Relaxed structures from a DFT study of Al on Zn's site next to a vacancy of Zn in ZnO (P63mc)

They can include metastable forms and reference structures, such as a clean host or a free molecule. Learned potentials proposed many of the starting structures, and made any amorphous part.

A periodic cell (AlO150Zn148, net moment 1 μB), relaxed in HSEsol:
299
Lattice="16.0773 0 0 -8.0386 13.9233 0 0 0 15.5023" pbc="T T T"
Zn 6.429 1.844 -0.001
Zn 9.649 1.867 -0.001
Zn 12.855 1.877 -0.001
Zn 4.821 4.637 0.002
Zn -3.211 7.421 -0.001
Zn 6.428 7.418 0.001
Zn 8.059 10.135 0.043
Zn 1.611 10.206 0.003
Zn 4.82 10.209 0.003
Zn 0.022 13.015 0.009
Zn 3.204 13 -0.001
Zn 6.364 13.062 0.036
O -3.191 12.991 1.777
O -1.608 10.219 1.95
O 6.429 1.845 1.956
O -0.018 1.872 1.962
O 3.23 1.852 1.952
O 9.645 1.859 1.963
O 12.855 1.858 1.963
O -1.614 4.649 1.963
O 1.612 4.641 1.95
O 4.828 4.642 1.965
O 8.034 4.64 1.96
O 11.249 4.645 1.963
O -3.214 7.422 1.964
O 0.001 7.431 1.956
O 3.217 7.427 1.962
O 6.429 7.426 1.963
O 9.644 7.431 1.961
O -4.811 10.198 1.957
O 1.608 10.213 1.965
O 4.819 10.209 1.964
O 8.03 10.196 1.974
O 0.001 13 1.965
O 3.208 12.995 1.961
O 6.409 12.996 1.97
O -6.445 12.984 2.156
Zn 1.594 0.903 2.523
Zn -4.856 12.072 2.518
Zn 4.814 0.921 2.562
Zn 8.043 0.935 2.589
Zn 11.254 0.93 2.585
Zn 14.474 0.937 2.588
Zn 0 3.717 2.571
Zn 3.214 3.704 2.568
Zn 6.428 3.708 2.581
Zn 9.645 3.717 2.584
Zn 12.861 3.717 2.58
Zn -1.605 6.499 2.582
Zn 1.607 6.492 2.572
Zn 4.821 6.495 2.585
Zn 8.039 6.499 2.581
Zn 11.253 6.501 2.583
Zn -3.212 9.277 2.58
Zn -0.001 9.282 2.579
Zn 3.213 9.278 2.587
Zn 6.421 9.278 2.599
Zn 9.656 9.29 2.591
Zn -1.603 12.065 2.571
Zn 1.608 12.065 2.592
Zn 4.812 12.063 2.597
Zn 8.045 12.077 2.577
O 4.831 0.912 4.514
O 8.038 0.928 4.549
O 11.247 0.928 4.549
O 1.608 0.955 4.538
O -0.004 3.723 4.54
O 3.222 3.716 4.535
O 6.431 3.708 4.544
O 9.643 3.713 4.549
O 12.857 3.716 4.545
O -1.607 6.502 4.547
O 1.607 6.5 4.54
O 4.823 6.497 4.549
O 8.038 6.495 4.547
O 11.253 6.499 4.548
O -3.207 9.278 4.543
O -0.001 9.286 4.543
O -4.782 12.057 4.516
O -1.609 12.073 4.521
O 14.461 0.929 4.552
O 3.212 9.282 4.551
O 6.424 9.274 4.558
O 9.647 9.281 4.552
O 8.008 12.048 4.569
O 1.602 12.066 4.553
O 4.809 12.065 4.556
Zn 0.004 1.86 5.147
Zn 3.216 1.852 5.139
Zn -6.425 12.995 5.062
Zn 6.425 1.852 5.162
Zn 9.644 1.859 5.172
Zn 12.857 1.86 5.163
Zn -1.609 4.643 5.159
Zn 1.61 4.638 5.152
Zn 4.823 4.638 5.163
Zn 8.035 4.64 5.168
Zn 11.252 4.643 5.166
Zn -3.215 7.426 5.167
Zn 0.002 7.427 5.164
Zn 3.213 7.423 5.166
Zn 6.43 7.419 5.173
Zn 9.645 7.426 5.168
Zn -4.817 10.217 5.151
Zn -1.609 10.215 5.161
Zn 1.606 10.209 5.172
Zn 4.82 10.209 5.174
Zn 8.036 10.206 5.174
Zn -3.216 12.991 5.172
Zn -0.004 12.996 5.168
Zn 3.209 12.998 5.175
Zn 6.425 12.996 5.17
O -0.003 1.86 7.118
O 3.226 1.857 7.11
O 6.432 1.855 7.126
O 9.642 1.856 7.137
O 12.854 1.86 7.128
O -1.61 4.645 7.126
O 1.611 4.643 7.119
O 4.825 4.639 7.129
O 8.036 4.64 7.134
O 11.251 4.643 7.131
O -3.215 7.429 7.133
O 0.001 7.429 7.13
O 3.215 7.425 7.132
O 6.429 7.422 7.137
O 9.645 7.423 7.133
O -4.819 10.206 7.12
O -1.606 10.214 7.126
O 1.605 10.211 7.138
O 4.82 10.208 7.139
O 8.038 10.203 7.142
O -6.427 12.991 7.07
O -3.206 12.996 7.13
O -0.002 12.995 7.132
O 3.21 12.995 7.139
O 6.424 12.996 7.138
Zn 1.611 0.918 7.701
Zn 4.822 0.931 7.745
Zn 14.469 0.934 7.734
Zn 0.002 3.714 7.735
Zn 3.213 3.708 7.738
Zn 12.863 3.716 7.746
Zn -1.607 6.498 7.747
Zn 1.607 6.493 7.748
Zn 11.256 6.499 7.749
Zn -3.215 9.286 7.75
Zn 9.653 9.282 7.745
Zn -4.832 12.071 7.715
Zn 8.052 12.076 7.718
Zn 8.034 0.928 7.756
Zn 11.253 0.931 7.752
Zn 6.429 3.71 7.752
Zn 9.645 3.715 7.751
Zn 4.821 6.493 7.751
Zn 8.039 6.497 7.753
Zn -0.004 9.282 7.754
Zn 3.212 9.279 7.753
Zn 6.429 9.28 7.752
Zn -1.607 12.065 7.757
Zn 1.603 12.067 7.757
Zn 4.821 12.066 7.751
O 1.613 0.927 9.674
O 4.827 0.929 9.708
O 8.035 0.927 9.726
O 11.253 0.93 9.718
O 14.465 0.932 9.7
O 0.002 3.717 9.699
O 3.214 3.71 9.705
O 6.43 3.708 9.72
O 9.645 3.715 9.717
O 12.862 3.716 9.711
O -1.607 6.499 9.713
O 1.607 6.495 9.714
O 4.822 6.494 9.718
O 8.039 6.498 9.719
O 11.255 6.5 9.715
O -3.212 9.288 9.718
O -0.004 9.283 9.722
O 3.214 9.28 9.72
O 6.429 9.28 9.72
O 9.653 9.283 9.713
O -4.819 12.067 9.683
O -1.603 12.064 9.721
O 1.604 12.068 9.725
O 4.819 12.065 9.719
O 8.043 12.071 9.698
Zn 0.008 1.855 10.304
Zn 3.21 1.852 10.321
Zn 6.424 1.854 10.343
Zn 9.647 1.859 10.332
Zn 12.865 1.86 10.328
Zn -1.602 4.639 10.329
Zn 1.608 4.635 10.332
Zn 4.817 4.635 10.332
Zn 8.037 4.641 10.334
Zn 11.256 4.643 10.33
Zn -3.213 7.429 10.329
Zn 0.001 7.422 10.333
Zn 3.213 7.421 10.334
Zn 6.429 7.422 10.334
Zn 9.648 7.428 10.332
Zn -4.821 10.223 10.332
Zn -1.609 10.211 10.347
Zn 1.607 10.208 10.334
Zn 4.821 10.209 10.334
Zn 8.042 10.213 10.309
Zn -6.417 13.002 10.301
Zn -3.221 12.994 10.315
Zn -0.003 12.995 10.345
Zn 3.215 12.998 10.333
Zn 6.433 13.002 10.306
O 3.232 1.844 12.282
O -0.004 1.852 12.257
O 6.422 1.85 12.319
O 9.646 1.859 12.299
O 12.859 1.86 12.294
O -1.603 4.64 12.292
O 1.612 4.63 12.297
O 4.818 4.636 12.298
O 8.035 4.641 12.302
O 11.253 4.645 12.296
O -3.213 7.432 12.294
O 0.003 7.426 12.3
O 3.214 7.423 12.3
O 6.43 7.426 12.302
O 9.646 7.431 12.3
O -4.826 10.227 12.296
O -1.607 10.225 12.323
O 1.609 10.209 12.301
O 4.824 10.212 12.303
O 8.04 10.215 12.286
O -6.413 12.987 12.268
O -3.209 12.999 12.276
O -0.007 12.991 12.32
O 3.215 12.997 12.302
O 6.434 13 12.282
Zn 8.066 12.089 12.824
Zn 1.603 0.918 12.943
Zn 4.812 0.915 12.905
Zn 8.043 0.933 12.915
Zn 11.257 0.934 12.916
Zn 14.479 0.941 12.904
Zn 0.002 3.691 12.919
Zn 3.211 3.69 12.924
Zn 6.425 3.716 12.915
Zn 9.648 3.717 12.914
Zn 12.866 3.718 12.912
Zn -1.608 6.494 12.914
Zn 1.607 6.484 12.917
Zn 4.82 6.491 12.914
Zn 8.04 6.499 12.917
Zn 11.259 6.501 12.912
Zn -3.228 9.288 12.92
Zn 0.002 9.278 12.916
Zn 3.217 9.277 12.915
Zn 6.435 9.283 12.906
Zn 9.654 9.289 12.905
Zn -1.624 12.077 12.916
Zn 1.611 12.063 12.913
Zn 4.828 12.072 12.906
Zn -4.825 12.087 12.962
O 1.59 1.046 14.818
O 7.807 11.94 14.784
O 4.845 0.754 14.928
O 8.04 0.933 14.881
O 11.249 0.929 14.882
O 14.45 0.943 14.87
O -0.016 3.73 14.876
O 3.246 3.685 14.886
O 6.425 3.689 14.884
O 9.641 3.718 14.88
O 12.853 3.725 14.878
O -1.605 6.503 14.877
O 1.61 6.489 14.882
O 4.827 6.495 14.88
O 8.042 6.502 14.884
O 11.254 6.502 14.877
O -3.202 9.265 14.879
O -0.01 9.304 14.884
O 3.217 9.281 14.883
O 6.436 9.286 14.879
O 9.668 9.301 14.877
O -4.495 12.029 14.857
O 1.595 12.065 14.882
O 4.817 12.067 14.879
O -1.682 12.162 14.942
Zn 0.024 1.837 15.493
Zn 3.166 1.791 15.494
Zn -1.608 4.646 15.499
Zn 1.616 4.609 15.482
Zn 8.031 4.64 15.498
Zn 11.249 4.649 15.5
Zn 0.002 7.427 15.492
Zn 3.214 7.418 15.5
Zn 9.657 7.432 15.499
Zn -4.806 10.248 15.498
Zn -1.625 10.214 15.491
Al -3.197 12.975 15.486

A periodic cell (AlO150Zn148, charge -1), relaxed in HSEsol:
299
Lattice="16.0773 0 0 -8.0386 13.9233 0 0 0 15.5023" pbc="T T T"
Zn 6.431 1.843 0.003
Zn 9.649 1.867 0.003
Zn 4.827 4.641 0.008
Zn 8.032 4.636 0
Zn 11.248 4.647 0.001
Zn -3.22 7.424 -0.001
Zn 6.43 7.417 0.003
Zn 1.617 10.208 0.002
Zn 0.022 13.016 0.013
Zn 3.208 13 -0.001
O -3.183 12.994 1.777
O 6.43 1.845 1.962
O -0.019 1.879 1.957
O 3.241 1.863 1.956
O 9.642 1.861 1.968
O 12.85 1.863 1.964
O 1.612 4.643 1.954
O 4.831 4.642 1.972
O 8.035 4.634 1.966
O 11.248 4.644 1.967
O -1.617 4.652 1.965
O -3.215 7.421 1.966
O -0.001 7.432 1.96
O 3.214 7.425 1.964
O 6.428 7.413 1.97
O 9.646 7.423 1.963
O -4.808 10.196 1.951
O -1.609 10.22 1.953
O 1.603 10.213 1.967
O 4.816 10.207 1.957
O 8.032 10.187 1.962
O -0.001 13.001 1.971
O 3.197 13 1.967
O 6.404 13.002 1.958
O -6.423 13.001 2.29
Zn 1.596 0.932 2.527
Zn -4.835 12.06 2.521
Zn 8.04 12.073 2.516
Zn 4.814 0.92 2.567
Zn 8.044 0.934 2.595
Zn 11.255 0.93 2.583
Zn 14.473 0.926 2.566
Zn -0.003 3.719 2.568
Zn 3.215 3.712 2.573
Zn 6.429 3.707 2.587
Zn 9.646 3.717 2.589
Zn 12.861 3.715 2.58
Zn -1.607 6.501 2.584
Zn 1.606 6.494 2.573
Zn 4.82 6.497 2.587
Zn 8.039 6.498 2.58
Zn 11.252 6.501 2.583
Zn -3.215 9.276 2.577
Zn -0.002 9.283 2.581
Zn 3.217 9.282 2.577
Zn 6.428 9.281 2.57
Zn 9.646 9.293 2.568
Zn -1.601 12.064 2.575
Zn 1.608 12.064 2.592
Zn 4.819 12.067 2.567
O 4.834 0.913 4.52
O 14.459 0.936 4.539
O 1.61 0.981 4.548
O -0.006 3.731 4.539
O 3.224 3.722 4.541
O 12.856 3.719 4.547
O 1.605 6.501 4.542
O 8.039 6.491 4.548
O 11.255 6.497 4.55
O -3.204 9.274 4.542
O -0.003 9.286 4.547
O 3.208 9.28 4.546
O 6.42 9.269 4.541
O 9.652 9.276 4.539
O -4.76 12.046 4.525
O 7.998 12.042 4.544
O -1.605 12.072 4.525
O 4.802 12.065 4.538
O 8.038 0.928 4.556
O 11.244 0.93 4.55
O 6.432 3.707 4.551
O 9.643 3.712 4.555
O -1.607 6.504 4.55
O 4.82 6.495 4.553
O 1.599 12.065 4.555
Zn -6.428 12.995 4.988
Zn -0.003 1.863 5.143
Zn 3.22 1.857 5.147
Zn -4.819 10.21 5.149
Zn 8.035 10.207 5.142
Zn 6.425 12.994 5.138
Zn 6.426 1.852 5.169
Zn 9.645 1.858 5.177
Zn 12.859 1.859 5.157
Zn -1.61 4.644 5.162
Zn 1.608 4.639 5.155
Zn 4.824 4.641 5.169
Zn 8.036 4.64 5.173
Zn 11.252 4.643 5.17
Zn -3.216 7.426 5.17
Zn 0.001 7.428 5.167
Zn 3.213 7.425 5.166
Zn 6.43 7.423 5.164
Zn 9.645 7.428 5.162
Zn -1.611 10.215 5.164
Zn 1.607 10.208 5.171
Zn 4.823 10.211 5.153
Zn -3.212 12.992 5.181
Zn -0.003 12.995 5.174
Zn 3.212 12.996 5.166
O -6.424 12.993 7.025
O -0.006 1.864 7.115
O 3.229 1.86 7.116
O 6.433 1.856 7.132
O 9.641 1.856 7.142
O 12.852 1.862 7.123
O -1.611 4.646 7.129
O 1.61 4.644 7.123
O 4.825 4.64 7.135
O 8.036 4.639 7.139
O 11.251 4.643 7.135
O -3.215 7.429 7.137
O 0.001 7.429 7.135
O 3.213 7.425 7.133
O 6.429 7.421 7.13
O 9.646 7.421 7.128
O -4.818 10.204 7.117
O -1.606 10.213 7.13
O 1.604 10.21 7.138
O 4.818 10.208 7.121
O 8.038 10.199 7.114
O -3.203 12.998 7.137
O -0.003 12.995 7.138
O 3.208 12.996 7.132
O 6.42 12.998 7.11
Zn 1.608 0.907 7.684
Zn 14.469 0.928 7.724
Zn 0.001 3.712 7.739
Zn 3.212 3.708 7.745
Zn 12.863 3.713 7.749
Zn 6.431 9.285 7.737
Zn 9.647 9.285 7.736
Zn -4.845 12.074 7.7
Zn 4.826 12.066 7.737
Zn 8.056 12.078 7.677
Zn 4.821 0.93 7.753
Zn 8.035 0.927 7.763
Zn 11.256 0.928 7.752
Zn 6.428 3.71 7.759
Zn 9.646 3.715 7.756
Zn -1.608 6.498 7.753
Zn 1.607 6.494 7.753
Zn 4.822 6.497 7.753
Zn 8.037 6.5 7.752
Zn 11.253 6.501 7.752
Zn -3.218 9.288 7.755
Zn -0.003 9.283 7.759
Zn 3.218 9.282 7.752
Zn -1.608 12.064 7.765
Zn 1.607 12.067 7.759
O 1.61 0.923 9.658
O 4.826 0.928 9.714
O 8.034 0.927 9.731
O 11.253 0.928 9.716
O 14.465 0.931 9.685
O 0.001 3.717 9.701
O 3.213 3.71 9.709
O 6.43 3.708 9.725
O 9.645 3.714 9.722
O 12.861 3.715 9.713
O -1.608 6.499 9.719
O 1.608 6.495 9.718
O 4.823 6.495 9.718
O 8.038 6.498 9.717
O 11.253 6.5 9.717
O -3.214 9.289 9.722
O -0.004 9.284 9.726
O 3.216 9.281 9.717
O 6.427 9.281 9.699
O 9.652 9.282 9.699
O -4.825 12.067 9.669
O -1.605 12.064 9.728
O 1.605 12.069 9.725
O 4.82 12.063 9.699
O 8.043 12.07 9.65
Zn 0.007 1.846 10.302
Zn 3.2 1.845 10.321
Zn 9.65 1.857 10.336
Zn 12.871 1.853 10.331
Zn -1.603 4.636 10.336
Zn 1.606 4.634 10.339
Zn 4.815 4.637 10.338
Zn 8.036 4.645 10.339
Zn 11.257 4.643 10.336
Zn -3.217 7.43 10.336
Zn 0.001 7.422 10.34
Zn 3.216 7.425 10.338
Zn 6.43 7.434 10.336
Zn 9.645 7.436 10.335
Zn -4.831 10.228 10.333
Zn 1.611 10.209 10.339
Zn 4.83 10.214 10.336
Zn 8.04 10.226 10.304
Zn -6.435 12.994 10.304
Zn -3.233 12.988 10.319
Zn 3.226 12.993 10.337
Zn 6.444 12.993 10.302
Zn 6.422 1.853 10.351
Zn -1.611 10.21 10.354
Zn -0.002 12.993 10.351
O 3.229 1.844 12.279
O 6.421 1.849 12.325
O -0.007 1.851 12.252
O 9.646 1.857 12.302
O 12.859 1.86 12.293
O -1.604 4.64 12.297
O 1.609 4.632 12.302
O 4.817 4.638 12.301
O 8.034 4.641 12.305
O 11.255 4.645 12.3
O -3.215 7.433 12.299
O 0.002 7.426 12.306
O 3.213 7.425 12.302
O 6.429 7.428 12.297
O 9.646 7.429 12.299
O -4.829 10.229 12.294
O -1.608 10.222 12.328
O 1.61 10.208 12.304
O 4.827 10.214 12.297
O 8.042 10.206 12.252
O -6.421 12.985 12.252
O -3.215 12.995 12.279
O -0.007 12.988 12.324
O 3.218 12.994 12.299
O 6.43 13.004 12.25
Zn 1.593 0.894 12.947
Zn 4.804 0.912 12.904
Zn 8.044 0.93 12.919
Zn 11.263 0.927 12.918
Zn 14.481 0.92 12.908
Zn 0.002 3.681 12.925
Zn 3.209 3.685 12.927
Zn 6.423 3.717 12.919
Zn 9.648 3.717 12.917
Zn 12.867 3.712 12.919
Zn -1.61 6.493 12.919
Zn 1.609 6.485 12.923
Zn 4.825 6.497 12.918
Zn 8.037 6.506 12.918
Zn 11.253 6.504 12.918
Zn -3.238 9.293 12.924
Zn 0.003 9.28 12.923
Zn 3.229 9.284 12.922
Zn 6.452 9.301 12.924
Zn 9.636 9.301 12.909
Zn -1.629 12.078 12.918
Zn 1.62 12.064 12.918
Zn 4.854 12.077 12.925
Zn 8.055 12.081 12.946
Zn -4.855 12.093 12.969
O 1.609 1.105 14.809
O 7.87 11.967 14.807
O 4.852 0.755 14.929
O 8.039 0.934 14.885
O 11.24 0.934 14.883
O 14.444 0.941 14.868
O -0.021 3.735 14.88
O 3.253 3.702 14.888
O 6.426 3.685 14.888
O 9.64 3.716 14.882
O 12.849 3.721 14.883
O -1.609 6.506 14.882
O 1.608 6.491 14.888
O 4.823 6.488 14.882
O 8.041 6.487 14.885
O 11.249 6.498 14.882
O 6.42 9.244 14.88
O -3.208 9.268 14.883
O -0.012 9.305 14.89
O 3.215 9.28 14.886
O 9.663 9.287 14.875
O -4.48 12.026 14.855
O 1.585 12.066 14.885
O 4.782 12.074 14.88
O -1.678 12.162 14.944
Zn 0.014 1.821 15.483
Zn 3.183 1.81 15.497
Zn 12.861 1.858 15.498
Zn -1.613 4.644 15.499
Zn 1.614 4.606 15.481
Zn 0.001 7.427 15.494
Zn 3.219 7.422 15.498
Zn 9.644 7.441 15.497
Zn -1.63 10.215 15.491
Zn 4.847 10.223 15.484
Zn 8.044 10.239 15.491
Zn -4.834 10.251 15.485
Al -3.192 12.975 15.485
Zn 6.465 12.996 15.483
